Relaxed surfaces of NaInP2Se6 (Fdd2)

Miller indices refer to the conventional cell with roughly a = 8.6 Å, b = 11.9 Å, c = 22.9 Å. A slab's termination, or an adsorbate's site, needn't be the most stable one. Unless it was free, the lattice is the bulk crystal's, which may come from another functional.

A (111) slab (4 In, 4 Na, 8 P and 24 Se atoms), relaxed in r2SCAN with the first 13 atoms held:
40
Lattice="7.2821 0 0 -2.5401 11.9634 0 0 0 27.418" pbc="T T F"
Se 3.004 1.219 11.307
P 2.51 7.222 11.664
Se 6.187 3.088 11.843
Se 2.845 5.174 12.361
In 1.439 10.762 12.372
Se -0.856 6.784 12.682
Se 2.744 8.608 13.365
Se -0.772 10.643 14.053
Se 4.955 0.22 14.602
P 2.869 0.158 15.233
Se 1.771 2.072 15.193
Na 0.338 8.035 15.172
Se 5.113 4.095 15.921
Se 3.859 0.613 7.505
Se -0.115 2.141 7.921
P 5.12 2.038 8.47
Se 3.973 3.99 8.532
Na 2.584 10.26 8.646
Se 0.044 6.115 9.289
Se 3.746 7.644 9.928
Na 1.393 3.452 10.033
Se 0.122 9.533 10.381
In 5.068 5.198 10.61
P 5.097 1.531 10.695
P 0.363 7.423 11.005
Se 3.668 11.607 11.039
Se 1.495 5.714 16.591
Na 6.541 1.546 16.751
Se 5.105 7.484 16.873
In 2.869 3.324 17.329
Se 1.689 9.631 17.421
P 0.515 11.517 17.433
P 5.386 5.395 17.634
P 0.249 5.278 18.315
Se -1.452 11.101 18.406
Se 4.096 1.154 18.497
In -0.507 8.629 18.491
Se 0.628 3.258 19.044
Se 4.153 4.806 19.309
Se 0.286 6.705 20.045

A (100) slab (6 In, 6 Na, 12 P and 36 Se atoms), relaxed in r2SCAN with the first 32 atoms held:
60
Lattice="11.7527 0 0 -5.8764 11.4489 0 0 0 29.8328" pbc="T T F"
In 8.815 1.901 11.691
Se 6.06 2.274 11.711
Na 2.938 5.828 11.691
Se 5.999 5.852 11.799
Se 5.647 9.633 11.876
P 3.596 9.756 12.605
P 6.534 4.032 12.927
Se 8.937 0.128 13.733
Se 8.585 3.908 13.656
Na 5.876 0.104 13.841
In 5.876 7.626 13.841
Se 3.122 7.999 13.821
Se 2.815 0.128 13.949
Se -3.122 7.999 13.861
Se 3.167 3.908 14.026
P 5.219 4.032 14.756
P -3.596 9.756 15.077
Se 6.106 9.633 15.806
Se 5.754 5.852 15.883
In 2.938 1.901 15.992
Se 0.184 2.274 16.012
Se 5.693 2.274 15.971
Na -2.938 5.828 15.992
Se 0.123 5.852 16.1
Se -0.229 9.633 16.177
P -2.281 9.756 16.906
P 0.658 4.032 17.228
Se 3.061 0.128 18.034
Se 2.709 3.908 17.957
Na 0 0.104 18.142
In 0 7.626 18.142
Se -2.755 7.999 18.122
Se 0.156 2.472 7.403
Se -0.342 5.982 7.766
P 0.664 4.128 8.628
Se 2.71 4.413 9.168
Na 0.047 0.457 9.499
Se 8.821 0.149 9.594
Se 3.013 7.923 9.589
In 0.463 7.275 9.82
Se 9.083 3.87 9.869
P -0.594 3.975 10.539
P 2.404 9.769 10.654
Se 0.232 9.658 11.057
Se -0.108 2.224 11.772
Se -0.123 5.752 11.84
Se 8.691 0.028 17.993
Se 2.83 7.948 18.061
Se 9.046 3.934 18.775
P -0.534 4.045 19.178
P 2.344 9.7 19.294
In 9.278 1.551 20.013
Se 0.269 9.594 19.964
Se 0.075 2.199 20.243
Se 0.007 5.873 20.239
Na 2.985 6.182 20.334
Se 5.648 10.137 20.665
P 3.602 9.853 21.205
Se 8.473 0.258 22.067
Se 3.094 8.197 22.43

A (111) slab (4 In, 4 Na, 8 P and 24 Se atoms), relaxed in r2SCAN with the first 11 atoms held:
40
Lattice="7.2821 0 0 -2.5401 11.9634 0 0 0 27.5566" pbc="T T F"
Se 2.845 5.174 11.812
In 1.439 10.762 11.823
Se -0.856 6.784 12.133
Se 2.744 8.608 12.816
Se -0.772 10.643 13.504
Se 4.955 0.22 14.053
Se 1.771 2.072 14.644
Na 0.338 8.035 14.623
P 2.869 0.158 14.685
Se 5.113 4.095 15.372
Se 1.533 5.612 15.999
Se -0.085 1.967 7.467
P 5.122 1.809 8.033
Se 4.001 3.809 8.043
Na 2.657 10.383 8.281
Se 0.039 6.091 8.74
Se 3.738 7.622 9.359
Na 1.392 3.412 9.524
Se 0.133 9.524 9.825
In 5.062 5.154 10.044
P 5.172 1.544 10.246
P 0.365 7.403 10.453
Se 3.75 11.622 10.634
Se 3.065 1.18 10.863
P 2.513 7.203 11.104
Se 6.207 3.136 11.403
Na 6.462 1.645 16.17
Se 5.215 7.471 16.536
In 2.9 3.271 16.785
P 0.418 11.497 16.837
Se 1.467 9.576 17.029
P 5.439 5.334 17.14
Se -1.813 11.21 17.296
P 0.321 5.126 17.748
Se 3.965 1.053 18.018
Se 0.648 3.075 18.405
In -0.513 8.416 18.422
Se 4.221 4.682 18.803
Se -1.65 10.45 19.504
Se 0.534 6.379 19.577

A (101) slab (6 In, 6 Na, 12 P and 36 Se atoms), relaxed in r2SCAN with the first 20 atoms held:
60
Lattice="11.7527 0 0 0 12.2301 0 0 0 28.0365" pbc="T T F"
Se 11.63 1.736 12.574
Se 8.937 7.851 12.574
Na 2.938 1.675 12.667
Na 5.876 7.79 12.667
Se 5.999 1.659 12.777
Se 2.815 7.774 12.777
P 2.281 5.673 13.192
P 6.534 11.789 13.192
Se 0.229 5.301 13.832
Se 8.585 11.416 13.832
Se 5.647 5.171 14.178
Se 3.167 11.286 14.178
P 3.596 5.03 14.904
P 5.219 11.145 14.904
In 5.876 2.601 15.312
In 2.938 8.716 15.312
Se 3.122 2.958 15.425
Se 5.693 9.073 15.425
Se 8.631 2.944 15.462
Se 0.184 9.059 15.462
Se 8.58 5.828 7.479
Se 0.235 11.943 7.479
Se 0.158 3.035 8.705
Se 8.657 9.15 8.705
Na 8.918 3.237 8.755
Na 11.649 9.352 8.755
P 0.798 0.92 9.148
P 8.017 7.035 9.148
Se 2.785 0.71 9.888
Se 6.03 6.825 9.888
Se 9.065 0.528 10.199
Se 11.502 6.643 10.199
P 11.156 0.395 10.868
P 9.411 6.51 10.868
In 0.009 4.038 11.154
In 8.805 10.153 11.154
Se 2.776 4.449 11.464
Se 9.038 4.43 11.495
Se 11.529 10.545 11.495
Se 6.038 10.564 11.464
Na 8.611 0.019 16.558
Se 5.703 0.238 16.631
Se 11.693 0.156 16.571
Na 0.204 6.134 16.558
Se 8.875 6.271 16.571
Se 3.111 6.353 16.631
P 8.16 4.217 17.148
P 0.654 10.332 17.148
Se 6.139 3.972 17.82
Se 2.676 10.087 17.82
Se 11.544 3.751 18.766
Se 9.023 9.866 18.766
In 11.259 1.082 18.952
P 9.336 3.706 19.032
In 9.308 7.197 18.952
P 11.231 9.821 19.032
Se 8.726 1.619 19.52
Se 0.089 7.734 19.52
Se 8.638 5.19 20.52
Se 0.176 11.305 20.52

A (110) slab (6 In, 6 Na, 12 P and 36 Se atoms), relaxed in r2SCAN with the first 30 atoms held:
60
Lattice="7.2821 0 0 0 22.8978 0 0 0 25.4163" pbc="T T F"
Se 0.204 0.128 10.813
Se 0.305 19.448 10.848
Se 3.97 2.274 10.881
Se 7.157 3.908 10.959
Se 3.973 5.852 10.988
Se 0.463 15.357 10.987
Se 3.647 17.301 10.958
Se 0.033 7.999 11.097
Se 0.134 11.577 11.133
Se 3.65 13.723 11.065
Se 3.735 9.633 11.258
P 5.071 4.032 11.582
P 0.368 9.756 12.359
Na 5.08 0.104 12.708
Na 1.439 5.828 12.708
In 5.08 7.626 12.708
In 1.439 13.35 12.708
P 2.51 9.756 13.058
P 5.09 4.032 13.835
Se 6.426 9.633 14.159
Se 2.845 7.999 14.319
Se 2.744 11.577 14.284
Se 6.187 5.852 14.429
Se 6.51 13.723 14.351
Se 2.415 15.357 14.429
Se 6.19 2.274 14.536
Se 3.004 3.908 14.457
Se 6.513 17.301 14.458
Se 2.674 0.128 14.603
Se 2.573 19.448 14.568
Se 1.309 13.736 7.413
Se 4.602 15.362 7.392
Se 5.177 0.234 7.513
Se 1.406 17.253 7.493
Se 4.783 19.572 7.563
Se 1.269 21.088 7.793
P 2.561 15.372 7.983
P 5.16 21.274 8.851
Na 6.136 17.088 9.144
In 2.541 18.954 9.142
Na 2.504 11.871 9.188
In 6.073 1.686 9.445
P 0.022 21.145 9.536
P 2.535 15.473 10.272
Se 3.882 21.283 10.59
Se 6.278 21.283 14.827
P 0.343 15.473 15.144
P 2.856 21.145 15.88
In 4.088 1.686 15.971
Na 0.375 11.871 16.228
Na 4.025 17.088 16.272
In 0.337 18.954 16.275
P 5.001 21.274 16.566
P 0.317 15.372 17.433
Se 1.609 21.088 17.623
Se 4.983 0.234 17.903
Se 1.472 17.253 17.924
Se 5.378 19.572 17.853
Se 1.57 13.736 18.003
Se 5.559 15.362 18.024
